Relaxed structures: P6422 TaSi2(0001) on C2/m Pt3Si(11-1)

4 cells of TaSi2(0001) on 3 of Pt3Si(11-1), with [2-1-10] along [011]; the film is strained by +2.2% and −0.4% in the plane and −0.2% along its normal. The learned potential PET-MAD placed the film on the substrate, for up to three pairs of terminations. DFT then relaxed up to 6 Å on each side of the interface, with the rest of the substrate held and the rest of the film rigid, and the same atoms of each slab alone.

The interface (54 Pt, 66 Si and 24 Ta atoms), relaxed in r2SCAN+rVV10:
144
Lattice="8.1738 4.8663 0 -8.2945 4.8663 0 0 0 38.4" pbc="T T F"
Pt -5.991 5.303 6.986
Pt -0.501 5.303 6.986
Pt 4.988 5.303 6.986
Pt -3.191 4.627 7.206
Pt 2.299 4.627 7.206
Pt -0.506 9.493 7.206
Si 1.186 2.482 7.252
Si -1.619 7.348 7.252
Si 3.87 7.348 7.252
Pt -1.231 2.485 7.443
Pt -4.036 7.351 7.443
Pt 1.454 7.352 7.443
Si -7.232 4.311 9.054
Si -1.742 4.311 9.054
Si 3.747 4.311 9.054
Pt -4.893 3.842 9.219
Pt 0.596 3.842 9.219
Pt 6.086 3.842 9.219
Pt 2.306 1.595 9.389
Pt -0.499 6.461 9.389
Pt 4.991 6.461 9.389
Pt -0.474 1.266 9.892
Pt -3.279 6.133 9.892
Pt 2.21 6.133 9.892
Pt -2.763 3.638 11.134
Pt 2.727 3.638 11.134
Pt -0.078 8.504 11.134
Pt -5.592 3.337 11.751
Pt -0.103 3.337 11.751
Pt 5.387 3.337 11.751
Si -4.38 5.447 11.828
Si 1.109 5.447 11.828
Si 6.599 5.447 11.828
Pt 1.542 1.043 11.943
Pt -1.263 5.91 11.943
Pt 4.226 5.91 11.943
Pt -1.891 2.229 13.572
Pt 3.599 2.229 13.572
Pt 0.794 7.096 13.572
Si -4.263 2.692 13.687
Si 1.226 2.692 13.687
Pt 2.482 4.817 13.676
Si -1.579 7.558 13.687
Pt -3.054 4.796 13.793
Pt 7.928 4.808 13.769
Pt -0.296 4.563 14.243
Pt -5.854 4.531 14.339
Pt 5.127 4.507 14.374
Pt 0.075 2.042 15.621
Pt 2.82 6.842 15.628
Pt -2.671 6.81 15.697
Si -1.715 3.825 15.921
Pt 2.81 1.723 16.16
Pt 1.826 4.27 16.162
Pt 0.02 6.49 16.181
Si 1.194 8.574 16.243
Pt -2.686 1.629 16.254
Pt -1.154 9.07 16.338
Pt -3.92 4.316 16.416
Si 4.19 3.755 16.452
Pt -0.387 3.838 17.84
Pt 0.876 0.59 17.886
Si 1.251 5.529 18.076
Pt 3.607 5.567 18.144
Si -1.45 0.911 18.23
Si -4.864 5.743 18.286
Pt -5.595 3.354 18.38
Pt -2.479 5.725 18.5
Pt 2.073 3.005 18.644
Pt 5.643 3.672 18.609
Pt -2.788 2.898 18.737
Pt -0.119 7.302 18.804
Si 1.02 2.088 20.548
Ta -0.309 4.547 20.529
Si -5.816 4.614 20.517
Si -3.223 4.603 20.541
Si 2.426 4.603 20.498
Si -1.809 7.04 20.493
Si -1.452 2.112 20.55
Si 4.902 4.583 20.631
Ta -4.49 6.984 20.641
Ta -0.386 9.511 20.553
Si 1.177 6.838 20.657
Ta 3.714 6.998 20.701
Si -1.093 3.392 22.728
Ta -2.412 5.801 22.732
Si 0.36 5.763 22.741
Ta 5.802 5.803 22.737
Si -1.132 8.248 22.698
Si 0.453 0.904 22.771
Si 4.551 3.327 22.776
Si -3.684 3.357 22.774
Ta 1.704 3.365 22.788
Si -5.258 5.805 22.779
Si 2.986 5.793 22.82
Ta 1.668 8.238 22.77
Si 2.404 2.074 24.931
Si -3.03 2.214 24.927
Ta -0.315 2.153 24.917
Si -1.742 4.508 24.924
Si 6.495 4.504 24.906
Ta -4.458 4.583 24.927
Ta 3.77 4.57 24.929
Si -7.188 4.65 24.931
Si 1.052 4.655 24.936
Ta -0.379 7.018 24.905
Si 2.342 6.952 24.937
Si -3.088 7.066 24.934
Si 1.083 2.087 27.117
Si -1.713 2.204 27.118
Si -3.065 4.52 27.117
Si 5.17 4.52 27.117
Si -5.86 4.637 27.118
Ta -0.347 4.576 27.128
Si 2.374 4.637 27.118
Ta -4.495 7.009 27.128
Si 1.022 6.953 27.117
Ta 3.739 7.009 27.128
Si -1.774 7.071 27.118
Ta -0.408 9.442 27.128
Si 0.448 0.927 29.277
Si -3.699 3.36 29.277
Si -1.079 3.367 29.281
Ta 1.728 3.361 29.287
Si 4.535 3.36 29.277
Si -5.226 5.8 29.281
Ta -2.419 5.795 29.287
Si 0.388 5.793 29.277
Si 3.008 5.8 29.281
Ta 5.815 5.795 29.287
Si -1.139 8.233 29.281
Ta 1.668 8.228 29.287
Ta -0.317 2.142 31.354
Ta -4.464 4.575 31.354
Ta 3.77 4.575 31.354
Ta -0.377 7.008 31.354
Si 2.476 2.094 31.472
Si -3.112 2.198 31.473
Si -1.671 4.527 31.472
Si 6.563 4.527 31.472
Si -7.259 4.631 31.473
Si 0.975 4.631 31.473
Si 2.416 6.961 31.472
Si -3.172 7.064 31.473

The strained slab of P6422 TaSi2(0001) alone (48 Si and 24 Ta atoms), relaxed in r2SCAN+rVV10:
72
Lattice="8.1738 4.8663 0 -8.2945 4.8663 0 0 0 24" pbc="T T F"
Si 0.861 2.351 6.448
Si 2.572 4.254 6.365
Si -5.654 4.376 6.447
Si 5.196 4.627 6.404
Si -1.814 6.968 6.403
Si 0.81 7.342 6.367
Si -1.753 2.231 6.452
Si -3.038 4.499 6.452
Ta -0.312 4.707 6.636
Ta 7.853 4.763 6.616
Ta -4.472 6.833 6.616
Ta 3.696 6.889 6.636
Si 0.474 0.951 8.73
Si -3.694 3.343 8.692
Si 4.542 3.349 8.66
Si -1.097 3.387 8.692
Si -5.265 5.778 8.73
Ta -2.419 5.793 8.723
Si 0.415 5.806 8.733
Si 2.968 5.79 8.733
Ta 5.802 5.803 8.724
Si -1.159 8.247 8.661
Ta 1.731 3.361 8.756
Ta 1.651 8.236 8.757
Si 2.415 2.074 10.894
Si -3.038 2.222 10.888
Ta -0.321 2.164 10.891
Si -1.752 4.509 10.887
Si 6.486 4.507 10.876
Ta -4.469 4.567 10.892
Ta 3.766 4.563 10.884
Si -7.205 4.657 10.895
Si 1.029 4.654 10.893
Si 2.354 6.943 10.893
Ta -0.383 7.035 10.884
Si -3.102 7.089 10.876
Si 1.077 2.091 13.084
Si -1.719 2.209 13.085
Si -3.07 4.524 13.084
Si 5.164 4.524 13.084
Si -5.866 4.642 13.085
Ta -0.353 4.58 13.095
Si 2.368 4.642 13.085
Ta -4.5 7.013 13.095
Si 1.017 6.958 13.084
Ta 3.734 7.013 13.095
Si -1.779 7.075 13.085
Ta -0.413 9.447 13.095
Si 0.443 0.931 15.245
Si -3.704 3.364 15.245
Si -1.084 3.372 15.248
Si 4.53 3.364 15.245
Si -5.231 5.805 15.248
Si 0.382 5.798 15.245
Si 3.003 5.805 15.248
Si -1.145 8.238 15.248
Ta 1.723 3.366 15.254
Ta -2.424 5.799 15.254
Ta 5.81 5.799 15.254
Ta 1.663 8.232 15.254
Ta -0.322 2.146 17.321
Ta -4.47 4.58 17.321
Ta 3.765 4.58 17.321
Ta -0.383 7.013 17.321
Si 2.471 2.099 17.439
Si -3.117 2.202 17.44
Si -1.676 4.532 17.439
Si 6.558 4.532 17.439
Si -7.264 4.635 17.44
Si 0.97 4.635 17.44
Si 2.411 6.965 17.439
Si -3.177 7.069 17.44

The interface (54 Pt, 66 Si and 24 Ta atoms), relaxed in r2SCAN+rVV10:
144
Lattice="8.1738 4.8663 0 -8.2945 4.8663 0 0 0 38.4" pbc="T T F"
Pt 0.743 0.55 7.002
Pt -2.062 5.416 7.002
Pt 3.427 5.416 7.002
Si -1.492 1.022 7.135
Si -4.297 5.888 7.135
Si 1.193 5.888 7.135
Pt -0.17 3.171 7.325
Pt 5.319 3.171 7.325
Pt 2.514 8.038 7.325
Pt -2.956 2.888 7.475
Pt 2.534 2.888 7.475
Pt -0.271 7.754 7.475
Pt -5.622 5.319 9.001
Pt -0.133 5.319 9.001
Pt 5.357 5.319 9.001
Si 1.076 2.346 9.322
Si -1.729 7.213 9.322
Si 3.76 7.213 9.322
Pt -0.077 0.145 9.556
Pt -2.882 5.011 9.556
Pt 2.607 5.011 9.556
Pt -1.321 2.687 9.818
Pt 4.169 2.687 9.818
Pt 1.364 7.553 9.818
Pt -4.73 3.845 11.26
Pt 0.76 3.845 11.26
Pt 6.249 3.845 11.26
Pt 2.315 1.568 11.511
Si -7.109 4.335 11.509
Si -1.62 4.335 11.509
Si 3.87 4.335 11.509
Pt -0.49 6.434 11.511
Pt 4.999 6.434 11.511
Pt -0.464 1.307 12.08
Pt -3.269 6.173 12.08
Pt 2.221 6.173 12.08
Pt -2.805 3.602 13.366
Pt 2.685 3.602 13.366
Pt -0.12 8.469 13.366
Pt -5.644 3.343 13.728
Pt 5.376 3.345 13.886
Pt -0.099 3.379 13.859
Si -4.405 5.399 13.974
Si 1.175 5.442 14.031
Si 6.544 5.446 13.97
Pt 1.516 1.068 14.099
Pt -1.237 5.928 14.111
Pt 4.18 6.069 14.232
Pt 3.539 2.16 15.684
Pt -1.664 2.167 15.794
Pt 0.802 7.066 15.755
Si -1.557 7.586 15.827
Si 1.068 2.671 15.872
Pt -2.918 4.702 15.977
Pt 2.471 4.738 16.037
Pt -0.261 9.626 16.053
Pt -5.555 4.256 16.162
Pt 5.221 4.574 16.346
Si -3.968 2.415 16.351
Pt -0.259 4.568 16.459
Pt -2.923 7.008 17.686
Pt 1.653 1.466 17.774
Si 1.255 8.757 17.989
Pt 2.492 6.745 18.051
Si 3.995 3.998 18.313
Si -2.025 4.768 18.252
Pt -0.256 6.639 18.386
Pt -0.756 2.754 18.51
Pt 5.131 6.072 18.641
Pt 1.67 4.12 18.674
Pt -4.546 4.814 18.685
Pt 7.546 4.691 18.881
Si -1.372 1.425 20.494
Ta 5.551 3.606 20.532
Si -1.413 6.086 20.485
Ta 1.484 1.195 20.552
Si 2.922 3.466 20.582
Si -5.456 3.665 20.591
Ta -2.722 3.738 20.61
Si 0.011 3.767 20.561
Ta 1.373 6.141 20.618
Si -4.05 6.179 20.558
Si 3.963 6.359 20.609
Si 0.227 8.433 20.646
Si 2.156 2.439 22.743
Ta -0.618 2.456 22.746
Si -7.595 4.928 22.747
Ta 3.451 4.897 22.717
Si 6.241 4.891 22.689
Si -3.441 2.498 22.77
Ta -4.784 4.919 22.802
Si -1.947 4.885 22.771
Si 0.657 4.903 22.75
Ta -0.7 7.325 22.764
Si 2.122 7.326 22.798
Si -3.495 7.354 22.764
Si 0.035 1.18 24.928
Si -4.109 3.614 24.936
Si 4.13 3.619 24.911
Si -1.31 3.744 24.924
Ta 1.409 3.68 24.91
Si -0.018 6.044 24.925
Ta -2.739 6.116 24.924
Ta 5.501 6.111 24.905
Si -5.451 6.195 24.934
Si 2.784 6.171 24.922
Si -1.372 8.629 24.908
Ta 1.344 8.554 24.929
Si -1.278 1.194 27.113
Ta 1.439 1.25 27.124
Si -5.425 3.627 27.113
Si 2.809 3.627 27.113
Ta -2.708 3.683 27.124
Si 0.013 3.744 27.113
Ta 5.526 3.683 27.124
Si -1.338 6.06 27.113
Ta 1.379 6.116 27.124
Si -4.134 6.178 27.113
Si 4.1 6.178 27.113
Si -0.047 8.611 27.113
Si -3.439 2.474 29.276
Ta -0.632 2.469 29.282
Si 2.175 2.467 29.273
Si -7.587 4.907 29.276
Ta -4.779 4.902 29.282
Si -1.973 4.9 29.273
Si 0.648 4.907 29.276
Ta 3.455 4.902 29.282
Si 6.262 4.9 29.273
Si -3.5 7.34 29.276
Ta -0.692 7.335 29.282
Si 2.114 7.333 29.273
Ta 1.41 3.682 31.349
Ta -2.738 6.115 31.349
Ta 5.496 6.115 31.349
Ta 1.349 8.549 31.349
Si 0.116 1.202 31.467
Si -4.031 3.635 31.467
Si 4.203 3.635 31.467
Si -1.385 3.738 31.468
Si 0.056 6.068 31.467
Si -5.532 6.171 31.468
Si 2.702 6.171 31.468
Si -1.446 8.604 31.468
